Relaxed structures from a DFT study of these cases:
- a (110) superlattice of perovskite SrTiO3 and CaTiO3; 1 and 1 cation planes in turn, stress-free
- perovskite CaTiO3; stress-free

They can include metastable forms, forms that only their symmetry keeps from distorting, and reference structures, such as a clean host or a free molecule. Many lattices were held, and may come from another functional. Learned potentials proposed many of the starting structures, and made any amorphous part.

A crystal, started in the perovskite structure (CaSrTi2O6), relaxed in PBEsol with the lattice free:
{"group": "P4_2mc", "cell": {"a": 7.672, "c": 7.811}, "sites": [["Ca", "2c", 0, 0.5, 0.0524], ["Ca", "2c", 0, 0.5, 0.5025], ["O", "4d", 0, 0.2247, 0.2689], ["O", "4d", 0, 0.2729, 0.7003], ["O", "4e", 0.2212, 0.5, 0.2798], ["O", "4e", 0.2767, 0.5, 0.7109], ["O", "8f", 0.2148, 0.2856, 0.9907], ["Sr", "2a", 0, 0, 0.0147], ["Sr", "2b", 0.5, 0.5, 0.4839], ["Ti", "8f", 0.2444, 0.2545, 0.7597]]}

A crystal, started in the perovskite structure (CaSrTi2O6), relaxed in r2SCAN+rVV10 with the lattice free:
{"group": "P4_2mc", "cell": {"a": 7.691, "c": 7.803}, "sites": [["Ca", "2c", 0, 0.5, 0.0486], ["Ca", "2c", 0, 0.5, 0.502], ["O", "4d", 0, 0.2269, 0.2694], ["O", "4d", 0, 0.2719, 0.7026], ["O", "4e", 0.2231, 0.5, 0.2787], ["O", "4e", 0.2745, 0.5, 0.7118], ["O", "8f", 0.2157, 0.2846, 0.9911], ["Sr", "2a", 0, 0, 0.0133], ["Sr", "2b", 0.5, 0.5, 0.4852], ["Ti", "8f", 0.2448, 0.2543, 0.7591]]}

A crystal, started in the perovskite structure (CaSrTi2O6), relaxed in LDA with the lattice free:
{"group": "P4_2mc", "cell": {"a": 7.608, "c": 7.701}, "sites": [["Ca", "2c", 0, 0.5, 0.0507], ["Ca", "2c", 0, 0.5, 0.5015], ["O", "4d", 0, 0.2238, 0.2701], ["O", "4d", 0, 0.2741, 0.7004], ["O", "4e", 0.2196, 0.5, 0.2811], ["O", "4e", 0.2783, 0.5, 0.7112], ["O", "8f", 0.2145, 0.286, 0.9926], ["Sr", "2a", 0, 0, 0.0144], ["Sr", "2b", 0.5, 0.5, 0.4818], ["Ti", "8f", 0.2449, 0.2542, 0.7578]]}
